Relaxed structures from a DFT study of the aqueous cleavage of the Ge-O bond of GeH(GeH3)2-OH (a cluster model of germanium) by H2O2 (keeping its O-O bond); 3 further explicit waters

They can include metastable forms and fragments. Learned potentials proposed many of the starting structures.

The reactants' complex (3 Ge, 16 H and 6 O atoms, singlet), relaxed in B3LYP-D4 in a continuum of water:
25
pbc="F F F"
Ge -0.818 2.105 -1.406
Ge -0.53 -0.243 -2.004
Ge 1.763 -0.961 -2.447
O -1.112 -1.199 -0.511
O -0.246 0.454 3.098
O -0.124 -0.941 3.453
O 1.023 -1.764 1.151
O -2.324 0.243 1.451
O 1.962 0.865 1.422
H 0.182 2.518 -0.31
H -0.563 2.969 -2.657
H -2.25 2.36 -0.896
H -1.501 -0.674 -3.127
H 2.732 -0.324 -1.436
H 1.862 -2.495 -2.347
H 2.168 -0.522 -3.869
H -1.58 -2.009 -0.769
H -1.053 0.457 2.5
H 0.312 -1.333 2.641
H 1.524 -0.923 1.075
H 1.669 1.399 0.667
H -1.936 -0.28 0.703
H -2.614 1.077 1.049
H 0.261 -1.637 0.537
H 1.19 0.86 2.033

The products' complex (3 Ge, 16 H and 6 O atoms, singlet), relaxed in B3LYP-D4 in a continuum of water:
25
pbc="F F F"
Ge -2.459 -1.073 0.195
Ge -0.91 0.037 1.719
Ge -0.776 2.471 1.566
O 2.395 1.634 -0.148
O 0.701 -0.701 1.114
O 1.845 -0.125 1.789
O 0.389 1.066 -1.906
O 0.891 -2.907 -0.447
O 0.571 -1.522 -2.783
H -2.222 -2.595 0.205
H -2.245 -0.53 -1.229
H -3.903 -0.777 0.641
H -1.019 -0.441 3.186
H -0.792 2.918 0.094
H -2.009 3.059 2.282
H 0.498 3.001 2.25
H 1.668 1.447 -0.799
H 2.23 2.54 0.156
H 2.123 0.569 1.123
H -0.439 1.094 -1.401
H 0.457 0.131 -2.227
H 0.865 -2.144 0.181
H 0.077 -3.401 -0.262
H 1.358 -1.674 -3.327
H 0.706 -2.074 -1.972

An intermediate (3 Ge, 16 H and 6 O atoms, singlet), relaxed in B3LYP-D4 in a continuum of water:
25
pbc="F F F"
Ge -0.988 -1.487 -0.73
Ge -0.203 0.818 -0.458
Ge -0.585 2.327 -2.335
O -1.773 1.408 0.637
O 1.734 0.253 -1.198
O 1.672 -0.597 -2.375
O 2.448 -1.191 0.826
O -1.233 0.088 2.801
O 0.618 -1.552 2.469
H 0.115 -2.55 -0.546
H -2.107 -1.79 0.294
H -1.602 -1.694 -2.135
H 0.699 1.296 0.7
H -0.251 3.789 -1.962
H -2.066 2.288 -2.776
H 0.281 1.948 -3.559
H -2.616 1.146 0.236
H 2.2 -0.643 -0.001
H 1.536 0.045 -3.094
H 1.376 -1.339 1.742
H 3.19 -0.726 1.243
H -0.99 0.739 3.477
H -1.5 0.625 1.974
H 0.192 -2.389 2.214
H -0.145 -0.815 2.559
